Relaxed structures from a DFT study of Si(OEt)4 adsorbed on amorphous Si3N4 with 4.3 NH2 and 4.3 NH per nm²

They can include metastable forms and reference structures, such as a clean host or a free molecule. Learned potentials proposed many of the starting structures, and made any amorphous part.

A slab (C8H48N46O4Si32), relaxed in r2SCAN+rVV10 with the first 39 atoms held:
138
Lattice="10.7284 0 0 0.5929 10.8538 0 0 0 33" pbc="T T F"
H 2.188 4.547 5
H 5.754 2.33 5.18
H 10.494 4.261 5.169
H 3.997 7.335 5.398
H 6.981 8.052 5.417
H 3.483 2.948 5.589
H 6.258 10.457 5.727
H 5.228 4.859 5.786
Si 1.007 4.577 5.898
H 1.956 8.568 6.009
H 10.335 1.802 6.179
N 3.734 6.919 6.282
Si 5.192 1.868 6.478
N 3.711 2.662 6.536
N 8.811 6.255 6.483
H 2.967 10.382 6.474
N 5.474 0.144 6.553
H 8.732 0.884 6.606
H 11.187 8.916 6.608
N 0.959 6.191 6.706
Si 7.428 7.49 6.714
N 8.138 0.096 6.828
Si 4.791 5.75 6.882
Si 2.231 7.385 6.867
N 10.335 8.554 7.019
N 1.193 3.546 7.276
Si 10.277 6.88 7.401
N 3.258 10.443 7.433
Si 10.619 2.415 7.501
N 6.178 6.616 7.522
Si 6.697 0.455 7.707
N 6.376 2.136 7.84
Si 2.889 3.427 7.774
Si 9.291 9.658 7.783
Si 8.696 4.95 7.914
N 7.897 8.588 7.904
N 9.094 3.269 7.985
N 3.942 4.813 8.137
N 2.371 7.853 8.543
Si 2.264 0.795 8.616
N 0.543 1.137 8.558
Si 3.487 9.26 8.63
Si 7.497 3.029 8.834
N 9.799 5.966 8.785
N 7.275 4.741 8.893
N 3.074 2.263 9.001
N 4.982 8.627 9.003
Si 6.641 8.917 9.043
Si 6.426 6.201 9.218
N 7.103 10.532 9.343
N 9.648 10.527 9.31
Si 3.919 5.095 9.823
N 3.431 10.56 9.808
Si 10.53 0.267 9.892
Si 1.965 7.067 10.105
N 7.032 7.592 10.109
N 5.012 6.281 10.247
N 2.296 5.345 10.28
N 7.792 2.451 10.448
Si 10.032 5.742 10.443
Si 8.428 10.345 10.504
Si 3.653 2.449 10.626
N 4.634 3.79 10.593
Si 4.709 7.942 10.619
N 0.971 9.68 10.603
N 10.526 4.107 10.793
N 11.109 7.049 10.764
N 3.037 7.994 11.142
N 4.742 1.27 11.247
N 10.485 1.354 11.263
Si 9.436 2.77 11.257
Si 4.382 10.705 11.264
Si 1.45 4.257 11.387
Si 10.64 8.579 11.413
N 8.966 8.87 11.353
Si 6.454 1.78 11.536
H 5.106 4.008 11.466
N 8.721 6.019 11.509
N 2.225 2.701 11.593
Si 7.93 7.516 11.552
N 5.264 9.276 11.595
Si 2.147 9.368 11.836
N 7.387 0.393 11.896
Si 1.267 1.397 12.228
H 8.558 5.296 12.203
N 2.946 10.833 12.317
H 5.763 9.103 12.461
H 7.853 10.677 12.719
N 6.208 2.892 12.805
N 9.027 3.239 12.875
N 0.855 8.82 12.871
N 1.498 4.948 12.972
H 0.982 5.806 13.112
H 4.808 5.778 13.064
N 7.129 7.7 13.078
H 6.937 3.497 13.152
H 8.548 2.555 13.448
H 5.415 2.819 13.424
H 9.87 3.506 13.373
H 6.747 6.883 13.546
H 0.952 8.153 13.622
H 1.317 4.292 13.722
H 7.713 8.185 13.748
N 0.775 1.805 13.841
H 2.963 7.136 13.874
H 10.681 1.294 14.141
C 4.542 5.744 14.126
H 3.91 4.868 14.274
H 9.182 5.711 14.4
H 4.48 7.879 14.398
H 4.03 1.107 14.506
H 1.511 1.625 14.514
C 3.828 7.012 14.525
O 5.767 5.606 14.877
C 9.19 5.732 15.491
C 4.168 1.027 15.587
H 6.271 1.512 15.572
O 7.668 3.821 15.597
H 3.492 6.971 15.563
O 5.117 3.219 15.693
H 9.682 3.649 15.745
H 10.17 6.081 15.827
H 8.439 6.452 15.829
H 4.914 10.826 15.828
Si 6.193 4.423 15.902
C 5.346 1.853 16.049
H 3.254 1.361 16.082
C 8.909 4.357 16.058
H 5.475 1.776 17.134
H 8.899 4.388 17.152
H 3.534 5.107 17.203
H 5.335 6.849 17.246
O 6.259 5.01 17.42
C 5.365 5.995 17.932
C 3.972 5.439 18.146
H 3.321 6.204 18.575
H 4.001 4.586 18.826
H 5.791 6.338 18.878

A slab (C8H48N46O4Si32), relaxed in r2SCAN+rVV10 with the first 39 atoms held:
138
Lattice="10.7284 0 0 0.5929 10.8538 0 0 0 33" pbc="T T F"
H 2.188 4.547 5
H 5.754 2.33 5.18
H 10.494 4.261 5.169
H 3.997 7.335 5.398
H 6.981 8.052 5.417
H 3.483 2.948 5.589
H 6.258 10.457 5.727
H 5.228 4.859 5.786
Si 1.007 4.577 5.898
H 1.956 8.568 6.009
H 10.335 1.802 6.179
N 3.734 6.919 6.282
Si 5.192 1.868 6.478
N 3.711 2.662 6.536
N 8.811 6.255 6.483
H 2.967 10.382 6.474
N 5.474 0.144 6.553
H 8.732 0.884 6.606
H 11.187 8.916 6.608
N 0.959 6.191 6.706
Si 7.428 7.49 6.714
N 8.138 0.096 6.828
Si 4.791 5.75 6.882
Si 2.231 7.385 6.867
N 10.335 8.554 7.019
N 1.193 3.546 7.276
Si 10.277 6.88 7.401
N 3.258 10.443 7.433
Si 10.619 2.415 7.501
N 6.178 6.616 7.522
Si 6.697 0.455 7.707
N 6.376 2.136 7.84
Si 2.889 3.427 7.774
Si 9.291 9.658 7.783
Si 8.696 4.95 7.914
N 7.897 8.588 7.904
N 9.094 3.269 7.985
N 3.942 4.813 8.137
N 2.371 7.853 8.543
Si 2.259 0.793 8.617
N 0.536 1.137 8.563
Si 3.485 9.26 8.629
Si 7.497 3.029 8.836
N 9.799 5.963 8.786
N 7.276 4.742 8.895
N 3.076 2.258 8.994
N 4.98 8.627 8.996
Si 6.638 8.92 9.037
Si 6.423 6.2 9.215
N 7.102 10.531 9.344
N 9.643 10.515 9.319
Si 3.92 5.093 9.825
N 3.42 10.556 9.812
Si 10.52 0.27 9.899
Si 1.969 7.063 10.098
N 7.032 7.594 10.103
N 5.013 6.283 10.247
N 2.292 5.342 10.268
Si 10.041 5.741 10.444
N 7.794 2.455 10.45
Si 8.421 10.341 10.517
Si 3.65 2.446 10.62
N 4.628 3.789 10.596
Si 4.707 7.944 10.613
N 0.96 9.689 10.623
N 10.527 4.11 10.811
N 0.385 7.051 10.751
N 3.038 7.994 11.134
N 4.739 1.269 11.241
N 10.472 1.355 11.273
Si 9.434 2.775 11.266
Si 4.377 10.709 11.265
Si 1.463 4.253 11.389
Si 10.642 8.566 11.418
N 8.964 8.863 11.384
Si 6.448 1.781 11.535
H 5.086 3.994 11.483
N 8.745 6.034 11.524
Si 7.921 7.511 11.544
N 2.216 2.687 11.574
N 5.253 9.277 11.594
Si 2.151 9.362 11.832
N 7.373 0.391 11.9
Si 1.26 1.396 12.235
H 8.54 5.303 12.196
N 2.941 10.831 12.327
H 5.824 9.14 12.422
H 7.79 10.689 12.727
N 6.206 2.945 12.768
N 9.029 3.216 12.904
N 0.881 8.77 12.873
N 1.568 4.942 12.964
N 7.016 7.631 13.027
H 7.024 3.433 13.105
H 1.142 5.843 13.123
H 6.317 6.915 13.19
H 9.857 3.584 13.362
H 8.69 2.446 13.475
H 5.573 2.705 13.517
H 1.034 8.03 13.543
H 1.408 4.307 13.735
N 0.779 1.818 13.84
H 7.597 7.698 13.854
H 10.116 10.464 13.894
H 10.583 1.539 14.137
H 4.863 10.19 14.325
H 1.449 1.553 14.549
H 7.406 4.961 14.585
O 5.942 0.397 14.789
H 8.785 9.733 14.787
H 3.592 1.66 14.905
C 9.62 10.442 14.864
O 8.513 0.912 15.123
C 5.281 10.691 15.2
C 3.742 0.911 15.687
C 7.389 5.001 15.675
H 11.015 9.054 15.711
Si 7.029 1.089 15.77
H 2.778 0.463 15.939
O 6.782 2.687 15.924
H 8.751 3.345 15.89
H 6.389 5.293 16
H 8.098 5.766 15.999
H 5.461 9.945 15.98
C 10.581 10.025 15.952
H 0.669 10.746 16.035
C 7.772 3.663 16.264
H 4.134 1.41 16.576
H 10.075 9.954 16.917
O 6.89 0.31 17.2
H 7.834 3.733 17.356
H 8.549 1.098 18.17
C 7.514 0.799 18.386
H 6.977 1.689 18.733
H 8.625 9.69 19.099
C 8.08 10.572 19.44
H 7.052 10.277 19.654
H 7.947 0.074 20.363

A slab (C8H48N46O4Si32), relaxed in r2SCAN+rVV10 with the first 39 atoms held:
138
Lattice="10.7284 0 0 0.5929 10.8538 0 0 0 33" pbc="T T F"
H 2.188 4.547 5
H 5.754 2.33 5.18
H 10.494 4.261 5.169
H 3.997 7.335 5.398
H 6.981 8.052 5.417
H 3.483 2.948 5.589
H 6.258 10.457 5.727
H 5.228 4.859 5.786
Si 1.007 4.577 5.898
H 1.956 8.568 6.009
H 10.335 1.802 6.179
N 3.734 6.919 6.282
Si 5.192 1.868 6.478
N 3.711 2.662 6.536
N 8.811 6.255 6.483
H 2.967 10.382 6.474
N 5.474 0.144 6.553
H 8.732 0.884 6.606
H 11.187 8.916 6.608
N 0.959 6.191 6.706
Si 7.428 7.49 6.714
N 8.138 0.096 6.828
Si 4.791 5.75 6.882
Si 2.231 7.385 6.867
N 10.335 8.554 7.019
N 1.193 3.546 7.276
Si 10.277 6.88 7.401
N 3.258 10.443 7.433
Si 10.619 2.415 7.501
N 6.178 6.616 7.522
Si 6.697 0.455 7.707
N 6.376 2.136 7.84
Si 2.889 3.427 7.774
Si 9.291 9.658 7.783
Si 8.696 4.95 7.914
N 7.897 8.588 7.904
N 9.094 3.269 7.985
N 3.942 4.813 8.137
N 2.371 7.853 8.543
Si 2.261 0.796 8.617
N 0.538 1.136 8.56
Si 3.484 9.26 8.627
Si 7.498 3.028 8.839
N 9.798 5.967 8.786
N 7.275 4.74 8.894
N 3.066 2.267 9.009
N 4.978 8.623 8.992
Si 6.636 8.919 9.035
Si 6.422 6.199 9.215
N 7.101 10.531 9.344
N 9.645 10.523 9.314
Si 3.916 5.094 9.822
N 3.43 10.558 9.803
Si 10.527 0.267 9.898
Si 1.965 7.064 10.101
N 7.025 7.594 10.101
N 5.011 6.28 10.248
N 2.292 5.34 10.265
Si 10.036 5.745 10.444
N 7.791 2.456 10.458
Si 8.427 10.335 10.507
Si 3.647 2.453 10.636
N 4.632 3.793 10.601
Si 4.705 7.943 10.61
N 0.967 9.678 10.602
N 10.525 4.114 10.807
N 11.111 7.051 10.764
N 3.037 7.991 11.141
N 4.74 1.27 11.246
N 10.487 1.355 11.271
Si 9.441 2.776 11.279
Si 4.378 10.706 11.256
Si 1.444 4.265 11.403
Si 10.641 8.576 11.425
N 8.964 8.859 11.364
Si 6.454 1.769 11.535
H 5.103 4.018 11.472
N 8.726 6.026 11.511
Si 7.919 7.511 11.537
N 2.229 2.713 11.621
N 5.257 9.277 11.586
Si 2.144 9.368 11.833
N 7.384 0.381 11.897
Si 1.269 1.399 12.245
H 8.562 5.315 12.216
N 2.946 10.831 12.306
H 5.822 9.14 12.417
H 7.858 10.665 12.723
N 6.211 2.874 12.819
N 9.034 3.23 12.912
N 0.863 8.819 12.875
N 1.383 4.961 12.977
H 1.24 5.963 12.999
N 7.033 7.658 13.029
H 6.981 3.414 13.188
H 6.326 6.954 13.205
H 9.892 3.544 13.367
H 8.698 2.446 13.462
H 5.443 2.736 13.454
H 2.136 4.736 13.616
H 0.959 8.181 13.654
N 0.759 1.771 13.848
H 7.638 7.692 13.841
H 9.89 6.561 13.997
H 3.899 8.299 14.002
H 0.114 1.091 14.233
H 5.65 5.175 14.191
H 4.795 10.599 14.399
H 1.519 1.898 14.505
C 3.736 8.828 14.95
H 2.76 9.319 14.896
C 9.723 6.611 15.074
H 5.81 9.363 15.174
C 4.829 9.842 15.184
C 5.719 5.118 15.28
H 8.84 6.008 15.3
H 4.316 3.488 15.449
H 9.527 7.648 15.36
H 6.588 4.505 15.532
H 0.427 5.064 15.476
O 3.299 5.244 15.451
O 1.317 6.936 15.587
H 5.87 6.123 15.679
C 4.454 4.501 15.839
C 10.918 6.074 15.823
O 3.733 7.888 16.032
Si 2.782 6.591 16.21
H 4.692 10.332 16.15
H 4.499 4.433 16.931
H 10.722 6.042 16.899
O 2.769 6.231 17.796
H 1.082 8.354 18.071
H 3.494 7.974 18.635
C 2.742 7.207 18.838
C 1.37 7.832 18.985
H 0.62 7.07 19.201
H 3.026 6.686 19.755
H 1.371 8.554 19.805

A slab (C8H48N46O4Si32), relaxed in r2SCAN+rVV10 with the first 39 atoms held:
138
Lattice="10.7284 0 0 0.5929 10.8538 0 0 0 33" pbc="T T F"
H 2.188 4.547 5
H 5.754 2.33 5.18
H 10.494 4.261 5.169
H 3.997 7.335 5.398
H 6.981 8.052 5.417
H 3.483 2.948 5.589
H 6.258 10.457 5.727
H 5.228 4.859 5.786
Si 1.007 4.577 5.898
H 1.956 8.568 6.009
H 10.335 1.802 6.179
N 3.734 6.919 6.282
Si 5.192 1.868 6.478
N 3.711 2.662 6.536
N 8.811 6.255 6.483
H 2.967 10.382 6.474
N 5.474 0.144 6.553
H 8.732 0.884 6.606
H 11.187 8.916 6.608
N 0.959 6.191 6.706
Si 7.428 7.49 6.714
N 8.138 0.096 6.828
Si 4.791 5.75 6.882
Si 2.231 7.385 6.867
N 10.335 8.554 7.019
N 1.193 3.546 7.276
Si 10.277 6.88 7.401
N 3.258 10.443 7.433
Si 10.619 2.415 7.501
N 6.178 6.616 7.522
Si 6.697 0.455 7.707
N 6.376 2.136 7.84
Si 2.889 3.427 7.774
Si 9.291 9.658 7.783
Si 8.696 4.95 7.914
N 7.897 8.588 7.904
N 9.094 3.269 7.985
N 3.942 4.813 8.137
N 2.371 7.853 8.543
Si 2.264 0.796 8.618
N 0.542 1.134 8.552
Si 3.487 9.26 8.627
Si 7.497 3.029 8.836
N 9.794 5.971 8.786
N 7.274 4.741 8.893
N 3.066 2.269 9.012
N 4.981 8.622 8.99
Si 6.638 8.92 9.038
Si 6.424 6.2 9.217
N 7.101 10.533 9.343
N 9.645 10.521 9.309
Si 3.913 5.094 9.822
N 3.434 10.558 9.806
Si 10.523 0.272 9.887
Si 1.967 7.062 10.1
N 7.021 7.598 10.113
N 5.011 6.277 10.246
N 2.291 5.339 10.274
N 7.793 2.454 10.45
Si 10.033 5.752 10.443
Si 8.427 10.343 10.506
Si 3.637 2.45 10.645
N 4.619 3.793 10.613
Si 4.715 7.942 10.61
N 0.968 9.69 10.608
N 10.525 4.123 10.802
N 0.385 7.055 10.759
N 3.04 7.992 11.135
N 10.474 1.367 11.246
N 4.737 1.275 11.257
Si 9.434 2.784 11.261
Si 4.382 10.707 11.265
Si 1.437 4.257 11.404
Si 10.643 8.58 11.414
N 8.968 8.867 11.359
Si 6.451 1.78 11.543
H 5.084 4.047 11.476
N 8.721 6.029 11.51
N 2.211 2.699 11.625
Si 7.923 7.519 11.551
N 5.252 9.274 11.593
Si 2.152 9.368 11.828
N 7.38 0.388 11.894
Si 1.243 1.378 12.239
H 8.612 5.336 12.244
N 2.948 10.833 12.311
H 5.86 9.14 12.395
H 7.863 10.682 12.726
N 6.265 2.858 12.846
N 9.05 3.258 12.887
N 0.868 8.808 12.87
H 6.974 3.549 13.04
N 1.384 4.924 12.998
H 1.21 5.92 13.039
N 7.083 7.713 13.054
H 5.393 3.033 13.319
H 9.902 3.55 13.363
H 6.418 7.024 13.39
H 8.603 2.552 13.46
H 2.181 4.695 13.581
H 3.685 7.122 13.581
H 0.97 8.123 13.605
N 0.658 1.633 13.839
H 7.685 7.968 13.826
H 10.495 1.184 13.997
H 3.341 2.245 14.15
H 1.292 1.35 14.573
H 7.478 4.968 14.563
H 4.908 9.067 14.597
O 4.167 3.993 14.748
C 3.806 7.226 14.664
H 3.16 9.281 14.705
C 3.606 2.716 15.101
O 4.961 6.467 15.066
H 2.908 6.813 15.143
C 3.998 8.673 15.054
H 5.491 1.693 15.32
H 2.685 2.891 15.665
H 9.64 4.499 15.675
C 7.564 5.055 15.652
Si 4.85 5.025 15.811
C 4.562 1.835 15.876
H 8.519 3.152 15.924
H 7.734 6.112 15.883
H 4.102 0.857 16.034
H 4.08 8.772 16.138
C 8.704 4.203 16.153
O 6.351 4.635 16.282
H 4.801 2.264 16.851
O 3.888 4.995 17.12
H 8.812 4.305 17.234
H 5.262 7.234 17.902
H 3.539 7.398 18.275
C 4.285 5.384 18.435
C 4.459 6.883 18.554
H 5.213 4.867 18.699
H 3.498 5.034 19.107
H 4.71 7.154 19.581

The free adsorbate (C8H20O4Si), relaxed in r2SCAN+rVV10:
33
C8H20O4Si
Si 0.431 0.023 0.116
C 3.478 1.056 -0.962
C 3.124 -0.112 -0.066
O 1.832 -0.636 -0.373
H 2.789 1.888 -0.807
H 3.43 0.759 -2.011
H 4.491 1.403 -0.748
H 3.157 0.184 0.988
H 3.831 -0.932 -0.206
C -1.558 0.397 2.831
C -0.319 1.175 2.44
O 0.592 0.366 1.694
H -2.22 1.02 3.437
H -2.108 0.074 1.945
H -1.288 -0.485 3.412
H -0.586 2.06 1.853
H 0.221 1.51 3.328
C -1.888 1.582 -2.1
C -0.385 1.462 -1.998
O 0.022 1.408 -0.628
H -2.367 0.704 -1.666
H -2.234 2.469 -1.567
H -2.193 1.666 -3.145
H -0.033 0.572 -2.533
H 0.108 2.331 -2.443
C -1.911 -3.135 -0.323
C -0.663 -2.43 0.15
O -0.731 -1.058 -0.241
H -1.997 -3.069 -1.408
H -1.883 -4.189 -0.041
H -2.798 -2.681 0.119
H -0.575 -2.494 1.241
H 0.232 -2.886 -0.285
